Relaxed structures from a DFT study of the Σ59 (7-13)[11-2] symmetric tilt grain boundary in bcc W

They can include metastable forms and reference structures, such as a clean host or a free molecule. Learned potentials proposed many of the starting structures, and made any amorphous part.

One form of the boundary (W124), relaxed in r2SCAN:
124
Lattice="7.7624 0 0 1.2937 9.9374 0 0 0 26.2989" pbc="T T T"
W 1.832 0.068 0.187
W 5.719 3.599 0.418
W 1.843 7.143 0.584
W 4.442 0.764 0.764
W 8.278 4.265 1.021
W 4.403 7.798 1.155
W 7.024 1.425 1.48
W 3.134 4.956 1.66
W 7.051 8.506 1.781
W 1.811 2.082 2.08
W 5.715 5.554 2.245
W 1.834 9.174 2.481
W 4.44 2.794 2.675
W 8.333 6.358 2.801
W 4.506 9.909 2.896
W 6.948 3.414 3.466
W 3.077 6.94 3.536
W 5.747 0.522 3.725
W 1.762 4.02 3.792
W 5.636 7.621 3.798
W 3.411 2.061 4.989
W 7.155 5.731 5
W 3.263 9.326 4.96
W 8.397 8.523 5.073
W 4.504 5.034 5.232
W 0.64 1.638 5.509
W 2.085 4.541 6.229
W 5.957 8.108 6.174
W 5.921 0.989 6.298
W 3.36 7.275 6.546
W 7.2 3.758 6.677
W 3.326 0.3 7.027
W 8.518 6.693 7.178
W 4.622 3.153 7.306
W 1.998 9.549 7.55
W 5.916 5.961 7.783
W 2.019 2.453 7.931
W 7.24 8.878 8.231
W 3.344 5.32 8.388
W 7.211 1.795 8.553
W 4.6 8.182 8.851
W 0.726 4.646 9.018
W 4.62 1.128 9.22
W 2.04 7.513 9.428
W 5.917 3.971 9.61
W 2.021 0.443 9.828
W 7.211 6.836 10.049
W 3.326 3.306 10.23
W 8.509 9.711 10.457
W 4.629 6.157 10.665
W 0.743 2.63 10.842
W 5.922 9.031 11.073
W 2.038 5.494 11.27
W 5.925 1.959 11.463
W 3.321 8.348 11.694
W 7.217 4.818 11.906
W 3.329 1.286 12.081
W 8.514 7.68 12.326
W 4.63 4.156 12.505
W 0.738 0.6 12.706
W 5.937 7 12.936
W 2.046 3.476 13.116
W 7.225 9.869 13.336
W 3.337 6.339 13.568
W 7.213 2.794 13.734
W 4.614 9.174 13.913
W 0.778 5.672 14.171
W 4.654 2.14 14.305
W 2.032 8.513 14.629
W 5.922 4.981 14.81
W 2.005 1.431 14.931
W 7.245 7.855 15.23
W 3.341 4.384 15.394
W 7.222 0.763 15.631
W 4.616 7.143 15.824
W 4.55 0.029 16.046
W 0.723 3.579 15.951
W 2.108 6.523 16.616
W 5.979 2.998 16.686
W 3.42 2.316 16.947
W 7.294 5.917 16.941
W 3.309 9.415 16.875
W 5.793 0.611 18.109
W 1.901 4.206 18.15
W 5.645 7.876 18.139
W 0.659 1.414 18.222
W 4.552 4.904 18.381
W 8.416 8.299 18.658
W 3.099 1.829 19.323
W 6.971 5.396 19.378
W 3.135 8.949 19.448
W 5.696 2.663 19.696
W 1.856 6.179 19.827
W 5.731 9.638 20.176
W 0.538 3.245 20.327
W 4.434 6.785 20.456
W 7.058 0.388 20.699
W 3.14 3.976 20.932
W 7.037 7.484 21.08
W 1.816 1.059 21.38
W 5.712 4.617 21.537
W 1.845 8.143 21.702
W 4.456 1.755 22
W 8.33 5.291 22.167
W 4.437 8.81 22.369
W 7.017 2.424 22.578
W 3.139 5.966 22.759
W 7.035 9.495 22.978
W 1.846 3.101 23.199
W 5.73 6.631 23.38
W 0.548 0.227 23.606
W 4.427 3.78 23.815
W 8.313 7.307 23.991
W 3.134 0.907 24.223
W 7.019 4.443 24.419
W 3.131 7.979 24.612
W 5.735 1.59 24.844
W 1.839 5.12 25.055
W 5.727 8.652 25.23
W 0.542 2.257 25.475
W 4.426 5.781 25.654
W 8.318 9.337 25.856
W 3.119 2.938 26.086
W 7.01 6.461 26.265

One form of the boundary (W122), relaxed in r2SCAN:
122
Lattice="7.7624 0 0 1.2937 9.9374 0 0 0 25.8916" pbc="T T T"
W 7.687 8.302 0.149
W 2.509 1.903 0.373
W 6.385 5.431 0.563
W 2.516 8.984 0.776
W 5.091 2.571 0.965
W 1.221 6.109 1.164
W 5.077 9.645 1.371
W 7.686 3.235 1.605
W 3.814 6.792 1.816
W 6.41 0.386 1.992
W 2.509 3.906 2.273
W 6.396 7.448 2.433
W 1.2 1.063 2.656
W 5.068 4.607 2.813
W 1.237 8.153 3.033
W 3.791 1.748 3.233
W 7.708 5.256 3.369
W 3.807 8.806 3.679
W 6.403 2.361 3.811
W 2.536 6.008 4.028
W 6.457 9.545 4.118
W 1.162 3.108 4.643
W 5.018 6.71 4.807
W 7.637 0.044 5.128
W 3.823 3.535 5.245
W 7.852 7.047 5.301
W 2.43 0.909 5.414
W 6.314 4.506 5.422
W 6.445 8.986 6.523
W 2.659 5.551 6.577
W 6.569 2.045 6.671
W 3.855 8.413 6.777
W 7.958 4.865 7.275
W 4.021 1.361 7.391
W 1.36 7.761 7.537
W 5.229 4.138 7.793
W 1.352 0.603 7.923
W 6.505 6.974 8.14
W 2.651 3.473 8.3
W 7.844 9.915 8.557
W 3.951 6.371 8.762
W 7.846 2.798 8.988
W 5.211 9.208 9.212
W 1.37 5.691 9.436
W 5.242 2.146 9.623
W 2.651 8.554 9.788
W 6.543 5.005 10.027
W 2.657 1.472 10.201
W 7.82 7.873 10.418
W 3.944 4.331 10.629
W 7.828 0.793 10.835
W 5.242 7.191 11.037
W 1.372 3.654 11.248
W 5.244 0.117 11.448
W 2.663 6.526 11.664
W 6.541 2.987 11.87
W 3.95 9.388 12.076
W 7.828 5.853 12.296
W 3.951 2.311 12.488
W 1.364 8.711 12.683
W 5.255 5.172 12.9
W 1.369 1.636 13.095
W 6.547 8.035 13.318
W 2.671 4.507 13.508
W 6.54 0.954 13.722
W 3.965 7.367 13.911
W 7.836 3.828 14.11
W 3.979 0.293 14.316
W 1.37 6.703 14.551
W 5.242 3.146 14.761
W 2.646 9.551 14.938
W 6.547 6.031 15.219
W 2.66 2.49 15.379
W 7.856 8.875 15.601
W 3.988 5.33 15.759
W 7.819 1.784 15.979
W 5.265 8.189 16.178
W 1.348 4.681 16.315
W 5.249 1.131 16.624
W 2.653 7.576 16.757
W 6.52 3.929 16.974
W 2.599 0.392 17.063
W 7.894 6.829 17.588
W 4.038 3.227 17.753
W 1.419 9.893 18.073
W 1.204 2.891 18.247
W 5.234 6.403 18.191
W 2.742 5.431 18.368
W 6.626 9.029 18.359
W 2.611 0.951 19.469
W 6.397 4.386 19.523
W 2.487 7.893 19.617
W 5.201 1.524 19.722
W 1.098 5.073 20.221
W 5.035 8.576 20.337
W 7.696 2.176 20.483
W 3.827 5.8 20.739
W 7.705 9.334 20.869
W 2.551 2.963 21.086
W 6.405 6.464 21.246
W 1.212 0.022 21.503
W 5.105 3.566 21.707
W 1.21 7.14 21.933
W 3.845 0.73 22.158
W 7.686 4.247 22.382
W 3.814 7.791 22.569
W 6.405 1.383 22.734
W 2.513 4.933 22.972
W 6.399 8.465 23.147
W 1.236 2.065 23.364
W 5.112 5.606 23.575
W 1.228 9.144 23.781
W 3.814 2.747 23.983
W 7.684 6.283 24.194
W 3.812 9.82 24.394
W 6.394 3.411 24.609
W 2.516 6.95 24.816
W 5.106 0.549 25.022
W 1.228 4.085 25.241
W 5.105 7.626 25.434
W 7.692 1.227 25.629
W 3.801 4.765 25.846

One form of the boundary (W244), relaxed in r2SCAN:
244
Lattice="15.5248 0 0 1.2937 9.9374 0 0 0 25.8797" pbc="T T T"
W 15.308 2.388 0.015
W 3.663 5.919 0.142
W 11.412 5.91 0.251
W 7.533 9.447 0.376
W 15.303 9.461 0.423
W 2.363 3.057 0.557
W 10.127 3.054 0.637
W 6.241 6.59 0.774
W 14.009 6.592 0.868
W 1.077 0.19 1.011
W 8.83 0.189 1.034
W 4.948 3.726 1.169
W 12.703 3.729 1.293
W 1.066 7.269 1.431
W 8.823 7.253 1.452
W 3.654 0.857 1.595
W 11.422 0.877 1.678
W 7.538 4.408 1.81
W 15.293 4.411 1.872
W 3.653 7.944 2.016
W 11.407 7.931 2.085
W 6.235 1.524 2.202
W 13.988 1.549 2.287
W 2.349 5.078 2.433
W 10.114 5.066 2.529
W 6.239 8.592 2.657
W 14.003 8.625 2.708
W 1.066 2.223 2.852
W 8.844 2.218 2.858
W 4.952 5.758 3.002
W 12.681 5.745 3.144
W 8.807 9.257 3.26
W 16.563 9.281 3.27
W 3.625 2.869 3.403
W 11.412 2.902 3.6
W 7.539 6.416 3.745
W 15.288 6.441 3.728
W 2.374 0.022 3.882
W 10.142 0.042 3.913
W 6.27 3.566 4.011
W 13.978 3.579 4.179
W 2.354 7.091 4.278
W 10.107 7.04 4.377
W 4.957 0.611 4.469
W 12.709 0.729 4.62
W 1.051 4.249 4.739
W 8.838 4.244 4.778
W 4.974 7.783 4.928
W 12.727 7.834 4.919
W 7.571 1.416 4.995
W 15.338 1.449 5.039
W 3.699 4.968 5.179
W 11.335 4.915 5.542
W 15.234 8.464 5.62
W 7.486 8.376 5.685
W 2.321 1.97 5.784
W 10.088 1.957 5.891
W 6.26 5.439 5.933
W 4.876 2.653 6.029
W 13.941 5.528 5.973
W 2.322 9.025 6.014
W 10.047 9.052 5.979
W 12.672 2.807 6.588
W 1.01 6.386 6.634
W 6.521 0.785 7.195
W 14.342 0.778 7.24
W 7.897 3.488 7.169
W 15.354 3.523 7.203
W 3.83 7.067 7.171
W 11.717 7.146 7.186
W 2.51 4.358 7.284
W 12.947 9.909 7.282
W 9.1 6.442 7.449
W 5.229 9.924 7.361
W 5.439 3.154 8.33
W 6.689 5.953 8.428
W 2.84 9.495 8.397
W 10.558 9.499 8.367
W 10.562 2.378 8.478
W 14.464 5.946 8.453
W 2.883 2.249 8.696
W 15.789 8.605 8.731
W 11.872 5.084 8.804
W 7.971 8.666 8.773
W 4.115 5.26 9.179
W 0.226 1.702 9.278
W 7.993 1.706 9.286
W 5.385 8.093 9.426
W 13.148 8.079 9.379
W 9.287 4.547 9.503
W 1.48 4.518 9.684
W 13.136 0.976 9.75
W 5.397 0.963 9.917
W 10.564 7.345 9.987
W 2.794 7.38 10.102
W 14.43 3.853 10.199
W 6.737 3.891 10.345
W 10.593 0.331 10.436
W 2.832 0.315 10.527
W 7.996 6.719 10.632
W 15.75 6.725 10.647
W 11.869 3.184 10.767
W 4.093 3.178 10.99
W 1.497 9.573 11.109
W 9.266 9.573 11.103
W 13.142 6.032 11.238
W 5.401 6.06 11.351
W 1.518 2.502 11.534
W 9.288 2.522 11.472
W 6.695 8.892 11.71
W 14.452 8.912 11.652
W 10.578 5.361 11.82
W 2.8 5.373 11.959
W 6.699 1.832 12.148
W 14.439 1.832 12.074
W 4.099 8.226 12.348
W 11.864 8.23 12.262
W 8.001 4.71 12.531
W 15.735 4.687 12.516
W 11.87 1.164 12.681
W 4.109 1.146 12.782
W 9.286 7.554 12.901
W 1.51 7.549 12.955
W 13.156 4.019 13.081
W 5.407 4.028 13.191
W 9.286 0.491 13.316
W 1.516 0.476 13.363
W 14.455 6.88 13.497
W 6.692 6.883 13.577
W 10.578 3.348 13.714
W 2.809 3.345 13.808
W 7.989 9.748 13.974
W 15.742 9.747 13.951
W 11.87 6.212 14.109
W 4.115 6.209 14.233
W 7.995 2.685 14.392
W 15.753 2.669 14.371
W 13.164 9.081 14.535
W 5.396 9.061 14.618
W 9.281 5.53 14.75
W 1.525 5.526 14.812
W 5.411 2.006 15.025
W 13.166 1.993 14.956
W 10.584 8.414 15.141
W 2.83 8.388 15.227
W 14.469 4.86 15.373
W 6.704 4.871 15.469
W 2.816 1.313 15.647
W 10.58 1.345 15.597
W 7.974 7.72 15.798
W 15.752 7.714 15.792
W 11.866 4.179 15.942
W 4.138 4.192 16.084
W 0.256 0.657 16.21
W 8.012 0.68 16.2
W 13.193 7.068 16.343
W 5.406 7.035 16.54
W 1.531 3.496 16.667
W 9.28 3.521 16.685
W 14.445 9.916 16.821
W 6.676 9.895 16.852
W 10.549 6.372 16.951
W 2.841 6.358 17.118
W 14.465 2.847 17.218
W 6.712 2.898 17.317
W 11.861 9.327 17.409
W 4.109 9.208 17.559
W 7.98 5.694 17.718
W 15.767 5.689 17.679
W 4.092 2.103 17.859
W 11.845 2.154 17.867
W 9.248 8.522 17.935
W 1.48 8.488 17.979
W 13.12 4.97 18.119
W 5.483 5.022 18.482
W 1.585 1.473 18.56
W 9.332 1.561 18.625
W 14.498 7.968 18.724
W 6.731 7.981 18.831
W 6.771 0.885 18.919
W 2.878 4.409 18.913
W 10.559 4.498 18.873
W 14.496 0.912 18.954
W 11.943 7.285 18.969
W 4.146 7.13 19.528
W 15.809 3.551 19.573
W 5.102 2.791 20.126
W 12.988 2.871 20.111
W 1.464 6.414 20.143
W 8.922 6.449 20.109
W 10.298 9.153 20.135
W 3.871 0.028 20.221
W 14.308 5.579 20.224
W 2.477 9.16 20.18
W 11.59 0.014 20.301
W 7.719 3.495 20.389
W 6.261 0.438 21.307
W 13.979 0.442 21.337
W 11.38 6.783 21.27
W 2.354 3.991 21.393
W 10.129 3.984 21.368
W 6.257 7.56 21.418
W 13.936 7.689 21.635
W 1.029 1.332 21.671
W 8.848 1.271 21.713
W 4.946 4.853 21.744
W 12.704 4.677 22.119
W 8.825 8.231 22.226
W 16.592 8.235 22.218
W 3.67 1.859 22.319
W 11.433 1.845 22.366
W 7.531 5.391 22.443
W 15.339 5.42 22.624
W 3.683 8.961 22.69
W 6.254 2.593 22.926
W 11.422 8.975 22.857
W 14.024 2.557 23.042
W 2.388 6.084 23.139
W 10.082 6.046 23.285
W 6.226 9.607 23.376
W 13.986 9.622 23.466
W 1.069 3.212 23.586
W 8.822 3.219 23.572
W 4.949 6.754 23.707
W 12.726 6.759 23.93
W 7.553 0.364 24.043
W 15.321 0.364 24.049
W 3.676 3.905 24.177
W 11.417 3.878 24.29
W 7.53 7.415 24.411
W 15.301 7.436 24.474
W 2.366 1.025 24.591
W 10.123 1.046 24.649
W 6.24 4.577 24.76
W 14.019 4.565 24.899
W 2.38 8.106 25.014
W 10.12 8.105 25.088
W 4.954 1.707 25.201
W 12.72 1.711 25.288
W 8.817 5.227 25.471
W 1.084 5.251 25.456
W 4.948 8.774 25.621
W 12.709 8.792 25.722
W 7.532 2.384 25.841

One form of the boundary (W122), relaxed in r2SCAN:
122
Lattice="7.7624 0 0 1.2937 9.9374 0 0 0 25.8828" pbc="T T T"
W 4.883 4.433 0.168
W 8.76 7.974 0.385
W 3.581 1.557 0.583
W 7.47 5.108 0.782
W 3.583 8.651 1.001
W 6.158 2.241 1.188
W 2.284 5.777 1.39
W 6.171 9.325 1.655
W 1 2.917 1.8
W 4.899 6.479 1.995
W 7.453 0.057 2.242
W 3.598 3.563 2.4
W 7.501 7.148 2.651
W 2.281 0.709 2.884
W 6.179 4.289 3.056
W 2.307 7.831 3.273
W 4.835 1.386 3.525
W 0.961 4.893 3.681
W 4.863 8.441 3.937
W 7.395 2.09 3.993
W 3.583 5.558 4.108
W 2.361 2.714 4.64
W 7.476 9.18 4.557
W 6.317 6.428 4.889
W 0.847 0.231 5.278
W 4.928 3.634 5.435
W 1.193 7.033 5.524
W 2.227 4.715 6.341
W 4.173 6.588 6.345
W 5.958 1.334 6.373
W 7.981 2.991 6.408
W 5.396 9.386 6.467
W 2.891 8.701 7.248
W 6.834 5.222 7.303
W 2.905 1.74 7.35
W 7.933 8.294 7.552
W 4.274 4.469 8.065
W 0.334 0.948 8.189
W 5.5 7.383 8.405
W 1.585 3.772 8.686
W 5.428 0.302 8.824
W 2.834 6.645 8.986
W 6.743 3.128 9.171
W 4.166 9.564 9.417
W 8.06 6.027 9.575
W 4.176 2.457 9.814
W 1.573 8.863 10.021
W 5.49 5.341 10.246
W 1.588 1.789 10.449
W 6.761 8.21 10.633
W 2.887 4.663 10.868
W 6.77 1.128 11.058
W 4.165 7.522 11.246
W 8.048 3.986 11.468
W 4.168 0.453 11.691
W 1.579 6.853 11.871
W 5.47 3.309 12.086
W 2.88 9.706 12.3
W 6.764 6.184 12.483
W 2.876 2.633 12.708
W 8.056 9.042 12.913
W 4.174 5.504 13.11
W 0.296 1.963 13.327
W 5.475 8.38 13.524
W 1.587 4.829 13.724
W 5.473 1.286 13.943
W 2.898 7.696 14.13
W 6.773 4.16 14.332
W 2.885 0.612 14.596
W 8.056 7.021 14.741
W 4.157 3.458 14.936
W 1.604 9.881 15.183
W 5.458 6.374 15.341
W 1.555 2.79 15.592
W 6.775 9.229 15.826
W 2.877 5.648 15.998
W 6.749 2.106 16.214
W 4.221 8.552 16.467
W 8.095 5.044 16.622
W 4.193 1.496 16.879
W 1.661 7.847 16.934
W 5.474 4.379 17.049
W 1.58 0.757 17.498
W 6.695 7.223 17.582
W 2.739 3.51 17.83
W 8.209 9.706 18.219
W 4.128 6.304 18.377
W 7.864 2.905 18.466
W 4.884 3.349 19.286
W 6.829 5.222 19.282
W 1.075 6.946 19.349
W 3.098 8.603 19.315
W 3.661 0.551 19.408
W 6.165 1.237 20.189
W 2.222 4.715 20.244
W 6.151 8.197 20.292
W 1.123 1.643 20.494
W 4.782 5.469 21.006
W 8.722 8.99 21.13
W 3.556 2.555 21.346
W 7.471 6.165 21.627
W 3.628 9.635 21.766
W 6.222 3.292 21.928
W 2.313 6.809 22.112
W 4.891 0.373 22.358
W 0.996 3.911 22.516
W 4.881 7.48 22.756
W 7.484 1.074 22.962
W 3.566 4.596 23.188
W 7.469 8.149 23.391
W 2.295 1.728 23.574
W 6.169 5.275 23.809
W 2.286 8.809 23.999
W 4.891 2.415 24.187
W 1.008 5.951 24.409
W 4.888 9.485 24.632
W 7.477 3.084 24.812
W 3.586 6.629 25.028
W 6.176 0.232 25.241
W 2.293 3.753 25.425
W 6.181 7.304 25.649
W 1 0.895 25.855

The cleaved cell (W124), relaxed in r2SCAN:
124
Lattice="7.7624 0 0 1.2937 9.9374 0 0 0 39.2989" pbc="T T F"
W 3.304 9.381 6.996
W 7.179 5.858 7.187
W 3.221 2.343 7.364
W 8.558 8.728 7.54
W 4.683 5.167 7.731
W 0.802 1.6 7.874
W 5.964 7.975 8.044
W 2.065 4.424 8.261
W 5.947 0.901 8.472
W 3.34 7.324 8.613
W 7.193 3.791 8.823
W 3.322 0.252 9.024
W 8.499 6.647 9.235
W 4.624 3.111 9.438
W 2.021 9.519 9.691
W 5.892 5.982 9.895
W 2.008 2.446 10.104
W 7.187 8.841 10.289
W 3.301 5.299 10.495
W 7.184 1.769 10.693
W 4.593 8.169 10.906
W 0.71 4.63 11.122
W 4.605 1.098 11.336
W 2.023 7.489 11.539
W 5.9 3.961 11.737
W 2.028 0.426 11.94
W 7.202 6.827 12.148
W 3.323 3.294 12.35
W 8.497 9.689 12.558
W 4.619 6.15 12.772
W 0.734 2.615 12.971
W 5.918 9.009 13.179
W 2.029 5.479 13.386
W 5.916 1.935 13.576
W 3.316 8.329 13.792
W 7.207 4.804 14.016
W 3.321 1.263 14.194
W 8.506 7.66 14.431
W 4.62 4.139 14.617
W 0.73 0.58 14.814
W 5.927 6.983 15.039
W 2.037 3.459 15.226
W 7.218 9.851 15.439
W 3.33 6.324 15.674
W 7.205 2.777 15.849
W 4.608 9.159 16.021
W 0.769 5.66 16.279
W 4.647 2.125 16.415
W 2.026 8.498 16.736
W 5.916 4.967 16.919
W 2.001 1.415 17.04
W 7.239 7.843 17.339
W 3.333 4.373 17.506
W 7.219 0.747 17.744
W 4.61 7.133 17.931
W 0.715 3.568 18.063
W 4.546 0.017 18.157
W 2.102 6.509 18.727
W 5.969 2.985 18.798
W 7.283 5.904 19.046
W 3.302 9.403 18.981
W 3.41 2.306 19.051
W 5.789 0.617 20.221
W 0.662 1.405 20.339
W 1.894 4.202 20.263
W 5.64 7.874 20.251
W 4.55 4.89 20.505
W 8.412 8.303 20.774
W 3.102 1.835 21.432
W 6.969 5.403 21.49
W 3.136 8.947 21.561
W 5.698 2.664 21.811
W 1.856 6.18 21.937
W 5.734 9.639 22.291
W 0.538 3.247 22.44
W 4.435 6.79 22.568
W 7.057 0.394 22.814
W 3.14 3.983 23.042
W 7.036 7.489 23.196
W 1.82 1.061 23.491
W 5.711 4.622 23.653
W 1.845 8.149 23.819
W 4.453 1.758 24.118
W 8.327 5.295 24.277
W 4.433 8.811 24.484
W 7.015 2.426 24.688
W 3.138 5.971 24.872
W 7.031 9.498 25.093
W 1.843 3.108 25.307
W 5.73 6.637 25.495
W 0.545 0.23 25.722
W 4.427 3.784 25.921
W 8.316 7.314 26.104
W 3.136 0.912 26.335
W 7.019 4.454 26.527
W 3.136 7.987 26.732
W 5.726 1.592 26.959
W 1.84 5.131 27.155
W 5.724 8.662 27.353
W 0.536 2.26 27.569
W 4.424 5.794 27.761
W 8.3 9.334 27.963
W 3.11 2.932 28.185
W 6.994 6.472 28.39
W 1.82 0.069 28.608
W 5.7 3.604 28.807
W 1.822 7.146 29.007
W 4.408 0.748 29.199
W 8.29 4.288 29.407
W 4.418 7.824 29.604
W 7.024 1.416 29.864
W 3.137 4.952 30.064
W 7.016 8.493 30.274
W 1.829 2.096 30.48
W 5.739 5.63 30.686
W 1.878 9.144 30.829
W 4.467 2.729 31.043
W 8.362 6.281 31.254
W 4.493 9.84 31.424
W 7.079 3.47 31.57
W 3.194 7.031 31.757
W 5.616 0.646 31.936
W 1.81 4.161 32.113
W 5.702 7.685 32.303

The cleaved cell (W124), relaxed in r2SCAN:
124
Lattice="7.7624 0 0 1.2937 9.9374 0 0 0 39.2989" pbc="T T F"
W 4.584 0.098 6.726
W 3.385 9.392 7.275
W 7.202 5.833 7.496
W 3.353 2.252 7.641
W 8.574 8.756 7.798
W 4.681 5.138 8.047
W 0.821 1.59 8.167
W 5.939 8.011 8.297
W 2.067 4.429 8.563
W 5.914 0.926 8.723
W 3.339 7.301 8.912
W 7.221 3.787 9.141
W 3.309 0.247 9.395
W 8.492 6.64 9.533
W 4.64 3.116 9.776
W 2.015 9.518 9.983
W 5.897 5.973 10.213
W 2.029 2.45 10.393
W 7.193 8.841 10.597
W 3.304 5.3 10.804
W 7.204 1.775 11.014
W 4.606 8.156 11.211
W 0.719 4.636 11.427
W 4.626 1.096 11.644
W 2.029 7.491 11.839
W 5.914 3.969 12.051
W 2.034 0.421 12.256
W 7.213 6.826 12.455
W 3.331 3.294 12.656
W 8.51 9.687 12.867
W 4.621 6.151 13.083
W 0.742 2.614 13.274
W 5.925 9.008 13.486
W 2.036 5.479 13.695
W 5.922 1.933 13.889
W 3.324 8.329 14.098
W 7.212 4.805 14.322
W 3.326 1.265 14.501
W 8.514 7.662 14.739
W 4.628 4.14 14.925
W 0.736 0.582 15.125
W 5.933 6.983 15.346
W 2.046 3.463 15.537
W 7.223 9.852 15.746
W 3.338 6.327 15.984
W 7.214 2.779 16.158
W 4.615 9.163 16.329
W 0.776 5.662 16.588
W 4.653 2.127 16.726
W 2.033 8.5 17.04
W 5.923 4.97 17.227
W 2.009 1.418 17.351
W 7.249 7.847 17.649
W 3.34 4.376 17.811
W 7.227 0.751 18.05
W 4.617 7.134 18.239
W 0.722 3.572 18.372
W 4.554 0.02 18.465
W 2.107 6.515 19.034
W 5.975 2.987 19.105
W 3.311 9.405 19.29
W 3.417 2.31 19.362
W 7.288 5.909 19.355
W 5.8 0.621 20.529
W 0.672 1.413 20.643
W 1.904 4.21 20.569
W 5.644 7.882 20.559
W 4.556 4.9 20.807
W 8.421 8.31 21.082
W 3.113 1.841 21.745
W 6.977 5.41 21.796
W 3.143 8.958 21.871
W 5.707 2.67 22.118
W 1.864 6.188 22.246
W 5.741 9.647 22.598
W 0.543 3.254 22.75
W 4.442 6.799 22.874
W 7.065 0.401 23.123
W 3.147 3.991 23.349
W 7.046 7.497 23.503
W 1.827 1.068 23.801
W 5.717 4.629 23.958
W 1.851 8.155 24.127
W 4.464 1.765 24.43
W 8.335 5.305 24.583
W 4.44 8.818 24.79
W 7.024 2.437 25
W 3.143 5.979 25.179
W 7.042 9.506 25.4
W 1.85 3.115 25.613
W 5.74 6.645 25.801
W 0.55 0.242 26.033
W 4.435 3.793 26.223
W 8.323 7.327 26.412
W 3.145 0.923 26.652
W 7.028 4.461 26.835
W 3.142 7.998 27.03
W 5.729 1.599 27.273
W 1.85 5.138 27.453
W 5.733 8.677 27.655
W 0.538 2.263 27.89
W 4.435 5.804 28.059
W 8.309 9.344 28.288
W 3.114 2.936 28.487
W 7.005 6.491 28.699
W 1.834 0.078 28.911
W 5.703 3.612 29.102
W 1.831 7.159 29.305
W 4.446 0.756 29.549
W 8.286 4.291 29.718
W 4.421 7.835 29.889
W 7.034 1.42 30.188
W 3.144 4.952 30.357
W 7.009 8.506 30.573
W 1.856 2.096 30.803
W 5.737 5.669 30.987
W 1.912 9.148 31.131
W 4.484 2.786 31.282
W 8.367 6.319 31.547
W 4.446 9.804 31.67
W 7.091 3.523 31.828
W 3.177 7 32.058
W 1.846 4.206 32.416
W 5.657 7.659 32.573
